Relaxed point defects in Hf2Al3C4 (P63/mmc)

Each is one defect in a periodic cell, named by the atoms that it adds and removes. Nearby atoms may have rearranged, and its site needn't be the most stable one. Unless it was free, the lattice is the bulk crystal's, which may come from another functional.

One interstitial Be atom (Al42BeC56Hf28), relaxed in r2SCAN with the lattice free:
127
Lattice="6.6526 5.7613 0 1.6631 -8.642 0 0 0 -22.1217" pbc="T T T"
C 1.669 -2.869 -22.1
C 4.987 -2.884 -22.1
C 3.341 -0.003 -22.1
C 4.996 2.882 -22.117
Hf 1.668 -4.806 -20.851
Hf 6.665 -1.917 -20.851
Hf 1.665 0.967 -20.851
Hf 4.992 -4.813 -20.837
Hf 3.333 -1.919 -20.809
Hf 5.009 0.966 -20.837
Hf 6.649 3.852 -20.837
C 1.669 -6.72 -19.355
C 3.33 -3.849 -19.255
C 6.665 -3.845 -19.329
C 1.662 -0.951 -19.255
C 5.006 -0.956 -19.255
C 3.335 1.931 -19.329
C 6.65 1.92 -19.329
Al 3.323 -5.8 -18.604
Al 1.636 -2.896 -18.618
Al 5.027 -2.899 -18.618
Al 8.292 -2.85 -18.604
Al 3.335 0.039 -18.618
Al 6.699 0.013 -18.604
Al 4.996 2.882 -18.597
Al 3.332 -3.84 -16.728
Al 1.669 -0.957 -16.728
Al 4.997 -0.959 -16.728
C 3.332 -5.759 -16.595
C 1.67 -2.878 -16.604
C 4.995 -2.879 -16.604
C 0.007 0.002 -16.595
C 3.333 0.001 -16.604
C 6.659 0.001 -16.595
C 4.996 2.882 -16.591
Al 6.658 -3.838 -16.528
Al 3.332 1.921 -16.528
Al 6.66 1.922 -16.528
Al 1.669 -6.72 -16.448
Al 3.346 -5.719 -14.586
Al 1.699 -2.862 -14.599
Al 4.966 -2.862 -14.599
Al 0.035 -0.03 -14.586
Al 3.333 -0.033 -14.599
Al 6.617 -0.007 -14.586
Al 4.996 2.882 -14.574
C 1.669 -6.72 -13.954
C 6.653 -3.833 -13.916
C 3.33 1.914 -13.916
C 6.667 1.924 -13.916
C 3.334 -3.828 -13.85
C 1.678 -0.966 -13.85
C 4.985 -0.963 -13.85
Hf 1.67 -4.791 -12.374
Hf 4.997 -4.789 -12.35
Hf 6.651 -1.923 -12.374
Hf 1.677 0.957 -12.374
Hf 4.986 0.957 -12.35
Hf 6.667 3.837 -12.35
Hf 3.333 -1.919 -12.335
C 3.339 -5.754 -11.097
C 1.668 -2.882 -11.067
C 4.999 -2.878 -11.067
C 0.008 -0.006 -11.097
C 3.331 0.004 -11.067
C 6.651 0.004 -11.097
C 4.996 2.882 -11.071
Hf 1.669 -6.72 -9.87
Hf 3.323 -3.843 -9.806
Hf 6.666 -3.824 -9.827
Hf 5.004 -0.964 -9.806
Hf 1.67 -0.949 -9.806
Hf 3.316 1.921 -9.827
Hf 6.668 1.909 -9.827
C 1.663 -4.805 -8.345
C 6.667 -1.921 -8.345
C 1.668 0.97 -8.345
C 4.969 -4.81 -8.153
C 5.018 0.944 -8.153
C 6.664 3.871 -8.153
C 3.333 -1.919 -8.144
Al 1.675 -8.573 -7.63
Al 3.271 -5.788 -7.63
Al 1.654 -2.944 -7.568
Al 5.06 -2.86 -7.568
Al 3.284 0.048 -7.568
Al 6.714 -0.037 -7.63
Al 4.996 2.882 -7.605
Be 1.669 -6.72 -5.847
Al 4.934 -4.878 -5.761
Al 3.333 -1.919 -5.791
Al 5.095 0.948 -5.761
Al 6.621 3.935 -5.761
C 1.668 -8.475 -5.552
C 3.19 -5.843 -5.552
C 6.802 -0.08 -5.552
C 4.996 2.882 -5.56
C 4.923 -2.964 -5.529
C 1.632 -2.773 -5.529
C 3.443 -0.018 -5.529
Al 1.669 -4.62 -5.139
Al 6.504 -2.009 -5.139
Al 1.825 0.873 -5.139
Al 4.996 2.882 -3.552
Al 4.854 -2.975 -3.488
Al 1.657 -2.709 -3.488
Al 3.486 -0.073 -3.488
Al 3.377 -5.74 -3.443
Al 6.619 0.03 -3.443
Al 6.654 5.714 -3.443
C 1.675 -4.738 -2.966
C 6.603 -1.945 -2.966
C 1.72 0.927 -2.966
C 5.001 -4.832 -2.77
C 5.021 0.983 -2.77
C 6.628 3.854 -2.77
C 3.333 -1.919 -2.719
Hf 1.669 -6.72 -1.255
Hf 6.643 -3.859 -1.262
Hf 3.358 1.919 -1.262
Hf 6.649 1.946 -1.262
Hf 3.322 -3.822 -1.228
Hf 1.689 -0.958 -1.228
Hf 4.986 -0.976 -1.228
C 1.665 -8.631 -0.01
C 3.327 -5.768 -0.01
C 6.669 0.001 -0.01
